Relaxed structures from a DFT study of Al(N(CH3)2)3F adsorbed on Al/Rh-terminated RhAl(110)

They can include metastable forms and reference structures, such as a clean host or a free molecule. Learned potentials proposed many of the starting structures, and made any amorphous part.

A slab (Al57C6FH18N3Rh56), relaxed in rev-vdW-DF2 with the first 56 atoms held:
141
Lattice="14.6469 0 0 -4.8823 12.0831 0 0 0 25" pbc="T T F"
Al 3.662 0 6
Al 10.985 0 6
Rh 1.221 0.863 6
Rh 8.544 0.863 6
Al 6.103 1.726 6
Al 13.426 1.726 6
Rh 3.662 2.589 6
Rh 10.985 2.589 6
Al 1.221 3.452 6
Al 8.544 3.452 6
Rh -1.221 4.315 6
Rh 6.103 4.315 6
Al 3.662 5.178 6
Al 10.985 5.178 6
Rh 1.221 6.042 6
Rh 8.544 6.042 6
Al -1.221 6.905 6
Al 6.103 6.905 6
Rh 3.662 7.768 6
Rh 10.985 7.768 6
Al 1.221 8.631 6
Al 8.544 8.631 6
Rh -1.221 9.494 6
Rh 6.103 9.494 6
Al -3.662 10.357 6
Al 3.662 10.357 6
Rh 1.221 11.22 6
Rh 8.544 11.22 6
Al 0 0 8.114
Al 7.323 0 8.114
Rh 4.882 0.863 8.114
Rh 12.206 0.863 8.114
Al 2.441 1.726 8.114
Al 9.765 1.726 8.114
Rh 0 2.589 8.114
Rh 7.323 2.589 8.114
Al 4.882 3.452 8.114
Al 12.206 3.452 8.114
Rh 2.441 4.315 8.114
Rh 9.765 4.315 8.114
Al 0 5.178 8.114
Al 7.323 5.178 8.114
Rh -2.441 6.042 8.114
Rh 4.882 6.042 8.114
Al 2.441 6.905 8.114
Al 9.765 6.905 8.114
Rh 0 7.768 8.114
Rh 7.323 7.768 8.114
Al -2.441 8.631 8.114
Al 4.882 8.631 8.114
Rh 2.441 9.494 8.114
Rh 9.765 9.494 8.114
Al 0 10.357 8.114
Al 7.323 10.357 8.114
Rh -2.441 11.22 8.114
Rh 4.882 11.22 8.114
Al 10.988 0.007 10.225
Rh 1.216 0.867 10.169
Rh 8.537 0.855 10.207
Al 6.113 1.715 10.232
Al 13.429 1.728 10.234
Rh 3.655 2.595 10.168
Rh 10.99 2.595 10.174
Al 1.215 3.452 10.233
Al 8.55 3.458 10.225
Rh -1.22 4.315 10.178
Rh 6.102 4.316 10.17
Al 3.664 5.174 10.227
Al 10.985 5.181 10.234
Rh 1.22 6.04 10.169
Rh 8.544 6.046 10.178
Al -1.228 6.904 10.227
Al 6.109 6.9 10.23
Rh 3.651 7.785 10.179
Rh 10.981 7.766 10.177
Al 8.544 8.633 10.234
Rh -1.21 9.497 10.204
Rh 6.101 9.497 10.169
Al -3.668 10.352 10.223
Rh 8.542 11.22 10.175
Al -1.214 12.069 10.23
Al 1.224 8.652 10.287
Al 3.639 10.361 10.289
Rh 1.243 11.187 10.265
Rh 4.875 0.874 12.207
Rh 12.215 0.873 12.234
Rh -0.003 2.586 12.243
Rh 7.332 2.625 12.218
Rh 2.436 4.31 12.239
Rh 9.766 4.331 12.239
Rh 4.884 6.044 12.227
Rh 12.197 6.034 12.238
Rh -0.019 7.736 12.231
Rh 7.33 7.772 12.239
Rh 9.758 9.493 12.24
Rh -2.478 11.221 12.21
Rh 4.917 11.226 12.233
Al 2.446 6.87 12.312
Al 4.913 8.62 12.321
Al 14.638 -0.001 12.418
Al 2.427 1.728 12.368
Al 9.779 1.762 12.356
Al 4.88 3.461 12.373
Al 12.202 3.454 12.429
Al -0.015 5.157 12.406
Al 7.33 5.192 12.417
Al 9.768 6.91 12.436
Al -2.467 8.625 12.371
Rh 2.458 9.46 12.446
Al 7.345 10.362 12.407
Al 7.333 0.048 12.709
Al -0.052 10.351 12.717
H 4.613 11.647 14.622
H 4.245 0.4 14.728
N 2.726 9.011 14.727
N 7.429 0.124 14.766
H 1.148 7.558 14.805
H -0.521 8.288 14.847
N -0.15 10.402 14.774
H 5.752 1.446 14.946
H 2.788 6.887 14.907
H 4.624 8.063 14.928
H 4.7 9.838 14.93
H -1.993 11.416 15.098
H 9.209 1.211 15.195
H 7.328 2.213 15.151
C 2.146 7.737 15.216
C 8.832 0.177 15.258
C 4.107 8.984 15.265
H -1.895 9.301 15.294
Al 1.72 10.527 15.276
C -0.916 11.574 15.28
C 6.748 1.301 15.375
C -0.799 9.206 15.382
H 2.102 7.728 16.322
H 4.028 11.925 16.308
H 4.09 8.964 16.372
H -0.751 11.725 16.362
H 6.668 1.186 16.471
H -0.542 9.108 16.451
F 1.723 10.537 16.969

A slab (Al57C6FH18N3Rh56), relaxed in rev-vdW-DF2 with the first 56 atoms held:
141
Lattice="14.6469 0 0 -4.8823 12.0831 0 0 0 25" pbc="T T F"
Al 3.662 0 6
Al 10.985 0 6
Rh 1.221 0.863 6
Rh 8.544 0.863 6
Al 6.103 1.726 6
Al 13.426 1.726 6
Rh 3.662 2.589 6
Rh 10.985 2.589 6
Al 1.221 3.452 6
Al 8.544 3.452 6
Rh -1.221 4.315 6
Rh 6.103 4.315 6
Al 3.662 5.178 6
Al 10.985 5.178 6
Rh 1.221 6.042 6
Rh 8.544 6.042 6
Al -1.221 6.905 6
Al 6.103 6.905 6
Rh 3.662 7.768 6
Rh 10.985 7.768 6
Al 1.221 8.631 6
Al 8.544 8.631 6
Rh -1.221 9.494 6
Rh 6.103 9.494 6
Al -3.662 10.357 6
Al 3.662 10.357 6
Rh 1.221 11.22 6
Rh 8.544 11.22 6
Al 0 0 8.114
Al 7.323 0 8.114
Rh 4.882 0.863 8.114
Rh 12.206 0.863 8.114
Al 2.441 1.726 8.114
Al 9.765 1.726 8.114
Rh 0 2.589 8.114
Rh 7.323 2.589 8.114
Al 4.882 3.452 8.114
Al 12.206 3.452 8.114
Rh 2.441 4.315 8.114
Rh 9.765 4.315 8.114
Al 0 5.178 8.114
Al 7.323 5.178 8.114
Rh -2.441 6.042 8.114
Rh 4.882 6.042 8.114
Al 2.441 6.905 8.114
Al 9.765 6.905 8.114
Rh 0 7.768 8.114
Rh 7.323 7.768 8.114
Al -2.441 8.631 8.114
Al 4.882 8.631 8.114
Rh 2.441 9.494 8.114
Rh 9.765 9.494 8.114
Al 0 10.357 8.114
Al 7.323 10.357 8.114
Rh -2.441 11.22 8.114
Rh 4.882 11.22 8.114
Al 3.663 0.002 10.237
Rh 1.228 0.856 10.173
Rh 8.54 0.866 10.175
Al 6.097 1.723 10.236
Al 13.426 1.727 10.232
Rh 3.662 2.592 10.179
Rh 10.975 2.625 10.212
Al 1.225 3.453 10.225
Rh -1.252 4.338 10.212
Rh 6.104 4.312 10.175
Al 3.662 5.178 10.237
Rh 1.217 6.045 10.176
Rh 8.562 6.016 10.184
Al 6.1 6.908 10.232
Rh 11.003 7.743 10.184
Rh 3.661 7.765 10.18
Al 1.226 8.634 10.236
Al 8.54 8.634 10.231
Rh -1.216 9.492 10.175
Rh 6.098 9.497 10.177
Al -3.662 10.358 10.232
Al 3.661 10.355 10.238
Rh 1.221 11.22 10.179
Rh 8.547 11.217 10.17
Al 6.1 12.079 10.225
Al 8.551 3.455 10.271
Al 10.988 5.174 10.338
Al -1.226 6.899 10.27
Rh 12.203 0.836 12.212
Rh 4.878 0.861 12.245
Rh 0.027 2.583 12.211
Rh 7.298 2.572 12.242
Rh 2.444 4.319 12.241
Rh 4.88 6.041 12.242
Rh 0.022 7.786 12.242
Rh 7.317 7.768 12.229
Rh 2.448 9.493 12.245
Rh 9.764 9.498 12.23
Rh -2.437 11.225 12.243
Rh 4.878 11.213 12.241
Al 9.768 1.698 12.336
Al 0.021 5.167 12.338
Al 7.288 5.186 12.347
Al 9.742 6.932 12.327
Al -2.438 8.669 12.348
Al 2.451 1.728 12.425
Al 4.866 3.451 12.423
Rh 9.722 4.319 12.435
Rh -2.433 6.086 12.432
Al 2.455 6.905 12.418
Al 4.882 8.631 12.429
Al 7.32 10.346 12.418
Al 0.009 10.371 12.42
Al -4.879 12.08 12.402
Al 2.437 12.067 12.416
Al 12.238 3.409 12.523
F 12.273 3.359 14.444
N 9.576 4.339 14.732
N -2.417 6.225 14.72
H 8.174 2.729 14.867
H 8.823 6.337 14.946
H -0.443 7.035 14.876
H 10.577 7.577 14.933
H 9.888 2.232 14.993
H 7.58 5.07 14.986
H -0.524 5.252 14.989
H -2.473 8.346 15.012
C 9.164 3.014 15.271
Al 11.373 4.624 15.288
C 8.616 5.314 15.291
C -1.034 6.188 15.269
C 11.606 7.438 15.292
H 9.105 3.046 16.375
H 8.636 5.295 16.398
H -1.054 6.246 16.374
H 11.601 7.39 16.399
H 12.977 2.692 16.724
N 11.631 4.29 17.046
C 12.522 3.26 17.547
H 10.366 5.835 17.753
C 11.028 5.039 18.128
H 11.986 2.537 18.198
H -1.302 3.689 18.157
H 10.418 4.391 18.793
H 11.79 5.524 18.774

A slab (Al57C6FH18N3Rh56), relaxed in rev-vdW-DF2 with the first 56 atoms held:
141
Lattice="14.6469 0 0 -4.8823 12.0831 0 0 0 25" pbc="T T F"
Al 3.662 0 6
Al 10.985 0 6
Rh 1.221 0.863 6
Rh 8.544 0.863 6
Al 6.103 1.726 6
Al 13.426 1.726 6
Rh 3.662 2.589 6
Rh 10.985 2.589 6
Al 1.221 3.452 6
Al 8.544 3.452 6
Rh -1.221 4.315 6
Rh 6.103 4.315 6
Al 3.662 5.178 6
Al 10.985 5.178 6
Rh 1.221 6.042 6
Rh 8.544 6.042 6
Al -1.221 6.905 6
Al 6.103 6.905 6
Rh 3.662 7.768 6
Rh 10.985 7.768 6
Al 1.221 8.631 6
Al 8.544 8.631 6
Rh -1.221 9.494 6
Rh 6.103 9.494 6
Al -3.662 10.357 6
Al 3.662 10.357 6
Rh 1.221 11.22 6
Rh 8.544 11.22 6
Al 0 0 8.114
Al 7.323 0 8.114
Rh 4.882 0.863 8.114
Rh 12.206 0.863 8.114
Al 2.441 1.726 8.114
Al 9.765 1.726 8.114
Rh 0 2.589 8.114
Rh 7.323 2.589 8.114
Al 4.882 3.452 8.114
Al 12.206 3.452 8.114
Rh 2.441 4.315 8.114
Rh 9.765 4.315 8.114
Al 0 5.178 8.114
Al 7.323 5.178 8.114
Rh -2.441 6.042 8.114
Rh 4.882 6.042 8.114
Al 2.441 6.905 8.114
Al 9.765 6.905 8.114
Rh 0 7.768 8.114
Rh 7.323 7.768 8.114
Al -2.441 8.631 8.114
Al 4.882 8.631 8.114
Rh 2.441 9.494 8.114
Rh 9.765 9.494 8.114
Al 0 10.357 8.114
Al 7.323 10.357 8.114
Rh -2.441 11.22 8.114
Rh 4.882 11.22 8.114
Al 3.654 0.005 10.23
Rh 1.225 0.868 10.199
Rh 8.55 0.859 10.169
Al 6.099 1.738 10.227
Al 13.421 1.718 10.231
Rh 10.986 2.588 10.176
Al 8.55 3.458 10.225
Rh -1.22 4.312 10.171
Rh 6.091 4.313 10.203
Al 10.984 5.177 10.235
Rh 1.233 6.027 10.177
Rh 8.546 6.043 10.178
Al -1.227 6.911 10.231
Al 6.107 6.905 10.231
Rh 3.663 7.769 10.171
Rh 10.985 7.764 10.179
Al 1.218 8.634 10.23
Al 8.544 8.63 10.237
Rh -1.221 9.495 10.173
Rh 6.103 9.493 10.179
Al -3.668 10.353 10.23
Al 3.668 10.355 10.234
Rh 1.228 11.211 10.169
Rh 8.543 11.218 10.181
Al 6.103 12.082 10.236
Rh 3.644 2.622 10.257
Al 1.235 3.45 10.274
Al 3.659 5.163 10.287
Rh 4.901 0.84 12.2
Rh 12.195 0.854 12.243
Rh -0.033 2.572 12.23
Rh 7.356 2.587 12.209
Rh 9.768 4.317 12.241
Rh 12.197 6.037 12.239
Rh 4.897 6.067 12.242
Rh -0.001 7.769 12.231
Rh 7.329 7.774 12.24
Rh 2.446 9.495 12.242
Rh 9.763 9.484 12.241
Rh -2.45 11.193 12.226
Rh 4.888 11.22 12.243
Al -0.036 5.202 12.312
Al 2.442 6.933 12.329
Al 9.772 1.727 12.418
Al 12.182 3.445 12.406
Rh 2.394 4.344 12.417
Al 7.343 5.184 12.379
Al 9.758 6.901 12.435
Al -2.448 8.618 12.421
Al 4.894 8.647 12.416
Al -0.002 10.348 12.392
Al 7.329 10.355 12.429
Al 2.464 12.074 12.362
Al 9.752 12.061 12.412
Al 2.435 1.69 12.527
Al 4.916 3.466 12.696
F 2.53 1.713 14.471
H 5.178 1.162 14.719
N 2.052 4.538 14.721
H 0.34 3.247 14.766
N 4.967 3.294 14.75
H -0.039 4.995 14.845
H 6.709 2.064 14.892
H 1.671 6.632 14.887
H 5.292 5.39 15.021
H 3.389 6.175 15.032
C 5.646 2.045 15.194
C 0.676 4.215 15.175
H 6.746 4.386 15.186
Al 3.148 3.127 15.339
C 2.366 5.866 15.286
C 5.665 4.429 15.405
H 5.578 1.935 16.292
H 0.629 4.173 16.281
H 2.244 5.868 16.387
H 5.54 4.392 16.503
H 2.46 0.709 16.75
N 2.997 2.727 17.089
C 2.628 1.41 17.58
H 3.519 4.648 17.813
H 3.418 0.98 18.231
H 1.698 1.444 18.184
C 3.223 3.654 18.18
H 2.315 3.789 18.805
H 4.027 3.303 18.861

A slab (Al57C6FH18N3Rh56), relaxed in rev-vdW-DF2 with the first 56 atoms held:
141
Lattice="14.6469 0 0 -4.8823 12.0831 0 0 0 25" pbc="T T F"
Al 3.662 0 6
Al 10.985 0 6
Rh 1.221 0.863 6
Rh 8.544 0.863 6
Al 6.103 1.726 6
Al 13.426 1.726 6
Rh 3.662 2.589 6
Rh 10.985 2.589 6
Al 1.221 3.452 6
Al 8.544 3.452 6
Rh -1.221 4.315 6
Rh 6.103 4.315 6
Al 3.662 5.178 6
Al 10.985 5.178 6
Rh 1.221 6.042 6
Rh 8.544 6.042 6
Al -1.221 6.905 6
Al 6.103 6.905 6
Rh 3.662 7.768 6
Rh 10.985 7.768 6
Al 1.221 8.631 6
Al 8.544 8.631 6
Rh -1.221 9.494 6
Rh 6.103 9.494 6
Al -3.662 10.357 6
Al 3.662 10.357 6
Rh 1.221 11.22 6
Rh 8.544 11.22 6
Al 0 0 8.114
Al 7.323 0 8.114
Rh 4.882 0.863 8.114
Rh 12.206 0.863 8.114
Al 2.441 1.726 8.114
Al 9.765 1.726 8.114
Rh 0 2.589 8.114
Rh 7.323 2.589 8.114
Al 4.882 3.452 8.114
Al 12.206 3.452 8.114
Rh 2.441 4.315 8.114
Rh 9.765 4.315 8.114
Al 0 5.178 8.114
Al 7.323 5.178 8.114
Rh -2.441 6.042 8.114
Rh 4.882 6.042 8.114
Al 2.441 6.905 8.114
Al 9.765 6.905 8.114
Rh 0 7.768 8.114
Rh 7.323 7.768 8.114
Al -2.441 8.631 8.114
Al 4.882 8.631 8.114
Rh 2.441 9.494 8.114
Rh 9.765 9.494 8.114
Al 0 10.357 8.114
Al 7.323 10.357 8.114
Rh -2.441 11.22 8.114
Rh 4.882 11.22 8.114
Rh 1.231 0.823 10.224
Rh 8.543 0.86 10.178
Al 6.108 1.728 10.235
Al 13.431 1.719 10.232
Rh 3.668 2.587 10.175
Rh 10.976 2.598 10.169
Al 1.227 3.455 10.219
Al 8.541 3.452 10.237
Rh -1.224 4.319 10.166
Rh 6.103 4.316 10.178
Al 3.663 5.181 10.237
Al 10.983 5.178 10.229
Rh 1.226 6.039 10.175
Rh 8.539 6.045 10.173
Al -1.216 6.901 10.226
Al 6.097 6.902 10.236
Rh 3.662 7.771 10.18
Rh 10.966 7.794 10.184
Al 1.225 8.629 10.23
Rh -1.239 9.522 10.183
Rh 6.105 9.488 10.176
Al 3.661 10.357 10.236
Rh 1.218 11.225 10.173
Rh 8.58 11.197 10.225
Al 6.098 12.079 10.219
Al 8.552 8.641 10.274
Al -1.233 12.081 10.273
Al -3.671 10.37 10.359
Rh 4.909 0.877 12.242
Rh 12.168 0.88 12.2
Rh -0.003 2.628 12.202
Rh 7.325 2.591 12.244
Rh 2.443 4.322 12.239
Rh 9.757 4.315 12.243
Rh -2.443 6.043 12.223
Rh 4.874 6.042 12.245
Rh 7.302 7.747 12.243
Rh 0.004 7.772 12.223
Rh 2.442 9.496 12.242
Rh 4.881 11.217 12.238
Al 2.442 1.748 12.324
Al 9.757 6.871 12.339
Al -2.422 8.611 12.295
Al 0.034 10.355 12.34
Al 7.306 10.36 12.325
Al 7.342 0 12.421
Al 9.747 1.728 12.416
Al 4.883 3.468 12.419
Al 12.196 3.464 12.382
Al 0.003 5.197 12.407
Al 7.31 5.162 12.419
Al 2.442 6.906 12.429
Al 4.867 8.631 12.423
Rh 9.749 9.466 12.466
Rh -2.41 11.23 12.465
Al 14.588 0.077 12.718
N 9.856 9.134 14.739
N -2.134 11.055 14.737
N 14.462 0.237 14.766
H 1.241 1.848 14.83
H -3.004 7.923 14.77
H -1.492 8.994 14.784
H 7.635 11.405 14.842
H 4.418 0.27 15.002
H 2.861 1.104 15.018
H 10.144 7.033 15.019
H 8.136 7.912 15.035
H 7.782 9.64 15.034
H -0.209 10.175 15.037
H 12.533 1.058 15.13
H -0.421 2.31 15.174
C 10.655 7.99 15.24
Al -3.97 10.797 15.24
C 13.086 0.123 15.323
C 3.366 0.189 15.331
C 0.327 1.516 15.332
C 8.518 8.9 15.349
C -1.274 9.96 15.25
H 10.78 8.057 16.338
H -1.382 9.867 16.347
H 3.345 0.129 16.436
H 0.516 1.418 16.416
H 8.235 12.03 16.413
H 8.593 8.914 16.453
F -3.957 10.781 16.937
